Relaxed structures from a DFT study of atomic I adsorbed on Cu(111)

They can include metastable forms and reference structures, such as a clean host or a free molecule. Learned potentials proposed many of the starting structures, and made any amorphous part.

A slab (Cu64I), relaxed in rev-vdW-DF2 with the first 32 atoms held:
65
Lattice="10.2041 0 0 -5.102 8.837 0 0 0 22.5" pbc="T T F"
Cu 1.276 0.736 6
Cu 3.826 0.736 6
Cu 6.378 0.736 6
Cu 8.929 0.736 6
Cu 0 2.946 6
Cu 2.551 2.946 6
Cu 5.102 2.946 6
Cu 7.653 2.946 6
Cu -1.276 5.155 6
Cu 1.275 5.155 6
Cu 3.826 5.155 6
Cu 6.378 5.155 6
Cu -2.551 7.364 6
Cu 0 7.364 6
Cu 2.551 7.364 6
Cu 5.102 7.364 6
Cu 0 0 8.083
Cu 2.551 0 8.083
Cu 5.102 0 8.083
Cu 7.653 0 8.083
Cu -1.276 2.209 8.083
Cu 1.275 2.209 8.083
Cu 3.826 2.209 8.083
Cu 6.378 2.209 8.083
Cu -2.551 4.418 8.083
Cu 0 4.418 8.083
Cu 2.551 4.418 8.083
Cu 5.102 4.418 8.083
Cu -3.827 6.628 8.083
Cu -1.276 6.628 8.083
Cu 1.276 6.628 8.083
Cu 3.826 6.628 8.083
Cu -0.019 1.49 10.146
Cu 2.534 1.491 10.149
Cu 5.088 1.491 10.148
Cu 1.258 3.703 10.145
Cu 3.812 3.702 10.145
Cu 2.534 5.914 10.137
Cu -3.844 8.116 10.145
Cu -1.291 8.116 10.148
Cu 1.261 8.118 10.136
Cu 3.806 8.117 10.137
Cu 7.634 1.507 10.165
Cu -1.299 3.704 10.158
Cu 6.368 3.704 10.159
Cu -2.568 5.902 10.159
Cu -0.032 5.904 10.165
Cu 5.099 5.902 10.165
Cu 6.349 0.743 12.2
Cu 8.915 0.744 12.199
Cu 1.257 0.758 12.211
Cu 3.804 0.76 12.212
Cu 7.632 2.921 12.239
Cu 0.005 2.954 12.188
Cu 2.532 2.967 12.211
Cu 5.059 2.953 12.189
Cu -1.256 5.202 12.239
Cu 1.271 5.179 12.199
Cu 3.789 5.179 12.2
Cu 6.318 5.2 12.239
Cu -2.569 7.414 12.189
Cu -0.011 7.401 12.2
Cu 2.53 7.387 12.204
Cu 5.072 7.401 12.2
I 7.64 4.438 14.445

A slab (Cu64I), relaxed in rev-vdW-DF2 with the first 32 atoms held:
65
Lattice="10.2041 0 0 -5.102 8.837 0 0 0 22.5" pbc="T T F"
Cu 1.276 0.736 6
Cu 3.826 0.736 6
Cu 6.378 0.736 6
Cu 8.929 0.736 6
Cu 0 2.946 6
Cu 2.551 2.946 6
Cu 5.102 2.946 6
Cu 7.653 2.946 6
Cu -1.276 5.155 6
Cu 1.275 5.155 6
Cu 3.826 5.155 6
Cu 6.378 5.155 6
Cu -2.551 7.364 6
Cu 0 7.364 6
Cu 2.551 7.364 6
Cu 5.102 7.364 6
Cu 0 0 8.083
Cu 2.551 0 8.083
Cu 5.102 0 8.083
Cu 7.653 0 8.083
Cu -1.276 2.209 8.083
Cu 1.275 2.209 8.083
Cu 3.826 2.209 8.083
Cu 6.378 2.209 8.083
Cu -2.551 4.418 8.083
Cu 0 4.418 8.083
Cu 2.551 4.418 8.083
Cu 5.102 4.418 8.083
Cu -3.827 6.628 8.083
Cu -1.276 6.628 8.083
Cu 1.276 6.628 8.083
Cu 3.826 6.628 8.083
Cu -0.03 1.49 10.148
Cu 2.523 1.489 10.14
Cu 5.071 1.492 10.142
Cu 7.621 1.488 10.139
Cu -1.304 3.699 10.149
Cu 1.245 3.699 10.148
Cu -0.029 5.912 10.139
Cu -1.308 8.117 10.142
Cu 1.245 8.118 10.144
Cu 3.797 3.71 10.162
Cu 6.345 3.711 10.159
Cu -2.593 5.905 10.159
Cu 2.534 5.904 10.16
Cu 5.072 5.908 10.166
Cu -3.865 8.112 10.161
Cu 3.807 8.109 10.159
Cu 1.243 0.774 12.201
Cu 3.79 0.757 12.208
Cu 6.34 0.758 12.207
Cu 8.887 0.772 12.201
Cu 5.064 2.939 12.194
Cu -0.036 2.967 12.214
Cu 2.503 2.955 12.202
Cu 7.628 2.954 12.202
Cu -1.295 5.173 12.202
Cu 1.225 5.173 12.201
Cu 3.757 5.152 12.243
Cu 6.376 5.156 12.239
Cu -2.564 7.4 12.194
Cu -0.038 7.386 12.207
Cu 2.491 7.399 12.194
Cu 5.069 7.427 12.24
I 5.068 5.909 14.45
